Relaxed structures: P-3m1 PtTe2(0001) on P42/mnm IrO2(101)

7 cells of PtTe2(0001) on 4 of IrO2(101), with [1-540] along [1-2-1]; the film is strained by +2.4% and −3.5% in the plane and +1.5% along its normal. The learned potential PET-MAD placed the film on the substrate, for up to three pairs of terminations. DFT then relaxed up to 6 Å on each side of the interface, with the rest of the substrate held and the rest of the film rigid, and the same atoms of each slab alone.

The interface (40 Ir, 80 O, 21 Pt and 42 Te atoms), relaxed in r2SCAN+rVV10:
183
Lattice="8.9403 5.4736 0 -8.9403 5.4736 0 0 0 40.96" pbc="T T F"
O -3.611 3.43 6.795
O 0.859 3.43 6.795
O 5.329 3.43 6.795
O -7.572 6.166 6.797
O -3.102 6.166 6.797
O 1.369 6.166 6.797
O 5.839 6.166 6.797
O 0.859 8.904 6.795
Ir 0.114 1.889 7.596
Ir -6.824 4.625 7.596
Ir -2.353 4.625 7.596
Ir 2.117 4.625 7.596
Ir 6.587 4.625 7.596
Ir -4.356 7.362 7.596
Ir 0.114 7.362 7.596
Ir 4.584 7.362 7.596
O -1.372 2.982 8.361
O 3.098 2.982 8.361
O -5.34 5.719 8.363
O -0.87 5.719 8.363
O 3.6 5.719 8.363
O 8.07 5.719 8.363
O -1.372 8.456 8.361
O 3.098 8.456 8.361
O 0.831 1.629 9.399
O -3.064 4.37 9.401
O 1.407 4.37 9.401
O 5.877 4.37 9.401
O -3.639 7.103 9.399
O 0.831 7.103 9.399
O 5.301 7.103 9.399
O 1.407 9.843 9.401
Ir -2.217 2.737 10.154
Ir 2.253 2.737 10.154
Ir -4.491 5.474 10.154
Ir -0.021 5.474 10.154
Ir 4.449 5.474 10.154
Ir 8.92 5.474 10.154
Ir -2.217 8.211 10.154
Ir 2.253 8.211 10.154
O -1.389 1.118 10.961
O -5.319 3.854 10.96
O -0.849 3.854 10.96
O 3.622 3.854 10.96
O -5.859 6.591 10.961
O -1.389 6.591 10.961
O 3.081 6.591 10.961
O -0.849 9.327 10.96
O -3.09 2.519 11.954
O 1.38 2.519 11.954
O -8.085 5.256 11.954
O -3.615 5.256 11.954
O 0.855 5.256 11.954
O 5.325 5.256 11.954
O -3.09 7.992 11.954
O 1.38 7.992 11.954
Ir -4.47 3.646 12.75
Ir 0 3.646 12.75
Ir 4.47 3.646 12.75
Ir -6.705 6.383 12.75
Ir -2.235 6.383 12.75
Ir 2.235 6.383 12.75
Ir 6.705 6.383 12.75
Ir 0 9.12 12.75
O -0.848 2.024 13.525
O -5.868 4.758 13.534
O -1.398 4.762 13.545
O 3.067 4.758 13.542
O 7.538 4.753 13.526
O -5.313 7.496 13.547
O -0.832 7.494 13.542
O 3.631 7.499 13.531
O -3.633 3.448 14.545
O 0.824 3.448 14.539
O 5.293 3.45 14.545
O -7.532 6.176 14.536
O -3.073 6.189 14.546
O 1.395 6.19 14.544
O 5.878 6.18 14.539
O 0.838 8.923 14.551
Ir -0.007 1.805 15.299
Ir -6.691 4.551 15.34
Ir -2.243 4.563 15.348
Ir 2.203 4.567 15.342
Ir 6.702 4.551 15.323
Ir -4.463 7.296 15.347
Ir 4.479 7.292 15.317
Ir 0.012 7.3 15.351
O 8.158 5.599 16.032
O -1.423 2.913 16.079
O 3.058 2.952 16.097
O -5.252 5.629 16.081
O 3.66 5.642 16.051
O -0.814 5.656 16.087
O -1.439 8.367 16.055
O 3.049 8.367 16.067
O 0.831 1.622 17.056
O 5.896 4.367 17.144
O 5.303 7.072 17.112
O -3.055 4.37 17.177
O 1.352 4.363 17.154
O -3.639 7.133 17.169
O 0.827 7.103 17.189
O 1.485 9.849 17.172
Ir 0.048 0.048 17.909
Ir -2.217 2.698 17.925
Ir 2.214 2.707 17.872
Ir 4.426 5.458 17.875
Ir -2.162 8.244 17.933
Ir -4.488 5.511 17.966
Ir -0.098 5.478 17.963
Ir 2.332 8.208 17.953
O -1.426 1.058 18.567
O -5.905 6.631 18.619
O -0.872 3.82 18.678
O 3.594 3.807 18.663
O -5.21 3.867 18.684
O -1.448 6.639 18.687
O 3.105 6.57 18.651
O -0.629 9.316 18.663
Te 0.89 1.123 20.186
Te -2.971 2.365 20.507
Te -1.807 9.185 20.502
Te -4.103 6.081 20.563
Te 2.085 8.478 20.581
Te 3.65 4.662 20.684
Te -0.135 5.395 20.656
Pt -6.347 5.314 21.825
Pt 7.67 6.153 21.754
Pt -2.429 4.577 21.915
Pt 1.449 3.883 22.043
Pt 3.849 7.043 21.99
Pt -0.01 7.722 21.953
Pt -3.808 8.443 22.065
Te -0.719 2.933 23.181
Te 0.375 10.09 23.189
Te 2.906 2.089 23.297
Te -4.614 3.888 23.332
Te 5.556 5.378 23.276
Te 1.766 6.273 23.407
Te -2.104 6.847 23.379
Te 0.852 1.324 25.9
Te -2.98 2.106 25.9
Te 3.406 4.452 25.9
Te -0.425 5.234 25.9
Te -4.257 6.016 25.9
Te 2.129 8.362 25.9
Te -1.702 9.144 25.9
Pt 1.262 3.645 27.281
Pt -2.57 4.427 27.281
Pt -6.401 5.209 27.281
Pt 7.648 5.991 27.281
Pt 3.816 6.773 27.281
Pt -0.015 7.555 27.281
Pt -3.847 8.337 27.281
Te 2.95 2.055 28.662
Te -0.881 2.837 28.662
Te -4.713 3.619 28.662
Te 5.505 5.183 28.662
Te 1.673 5.965 28.662
Te -2.158 6.747 28.662
Te 0.396 9.875 28.662
Te 0.759 1.149 31.332
Te -3.072 1.931 31.332
Te 3.314 4.277 31.332
Te -0.518 5.059 31.332
Te -4.349 5.841 31.332
Te 2.036 8.187 31.332
Te -1.795 8.969 31.332
Pt 1.164 3.46 32.705
Pt -2.667 4.242 32.705
Pt -6.499 5.024 32.705
Pt 7.55 5.806 32.705
Pt 3.719 6.588 32.705
Pt -0.113 7.37 32.705
Pt -3.945 8.152 32.705
Te 2.843 1.857 34.103
Te -0.988 2.639 34.103
Te -4.82 3.421 34.103
Te 5.398 4.985 34.103
Te 1.566 5.767 34.103
Te -2.266 6.549 34.103
Te 0.289 9.677 34.103

The strained slab of P-3m1 PtTe2(0001) alone (21 Pt and 42 Te atoms), relaxed in r2SCAN+rVV10:
63
Lattice="8.9403 5.4736 0 -8.9403 5.4736 0 0 0 26.88" pbc="T T F"
Te 0.866 1.322 6.651
Te -2.965 2.104 6.651
Te 3.421 4.45 6.651
Te -0.411 5.232 6.651
Te -4.242 6.014 6.651
Te 2.143 8.36 6.652
Te -1.688 9.142 6.651
Pt 1.269 3.63 8.051
Pt -2.562 4.412 8.051
Pt -6.394 5.194 8.051
Pt 7.654 5.976 8.051
Pt 3.824 6.758 8.051
Pt -0.009 7.539 8.051
Pt -3.84 8.322 8.051
Te 2.954 2.035 9.403
Te -0.878 2.817 9.402
Te -4.709 3.6 9.402
Te 5.508 5.163 9.403
Te 1.677 5.945 9.402
Te -2.155 6.727 9.403
Te 0.399 9.855 9.402
Te 0.772 1.138 12.063
Te -3.06 1.92 12.063
Te 3.326 4.266 12.063
Te -0.506 5.048 12.063
Te -4.337 5.83 12.063
Te 2.049 8.176 12.063
Te -1.783 8.958 12.063
Pt 1.182 3.459 13.443
Pt -2.65 4.241 13.443
Pt -6.481 5.023 13.443
Pt 7.568 5.805 13.443
Pt 3.736 6.587 13.443
Pt -0.096 7.369 13.443
Pt -3.927 8.151 13.443
Te 2.87 1.869 14.824
Te -0.961 2.651 14.824
Te -4.793 3.433 14.824
Te 5.425 4.997 14.824
Te 1.593 5.779 14.824
Te -2.239 6.561 14.824
Te 0.316 9.689 14.824
Te 0.679 0.963 17.495
Te 3.234 4.091 17.495
Te -0.598 4.873 17.495
Te -4.43 5.655 17.495
Te 5.788 7.219 17.495
Te 1.956 8.001 17.495
Te -1.875 8.783 17.495
Pt 1.084 3.274 18.868
Pt -2.748 4.056 18.868
Pt -6.579 4.838 18.868
Pt 7.47 5.62 18.868
Pt 3.639 6.402 18.868
Pt -0.193 7.184 18.868
Pt -4.025 7.966 18.868
Te -1.069 2.453 20.266
Te -4.9 3.235 20.266
Te 5.317 4.799 20.266
Te 1.486 5.581 20.266
Te -2.346 6.363 20.266
Te -6.177 7.145 20.266
Te 0.209 9.491 20.266
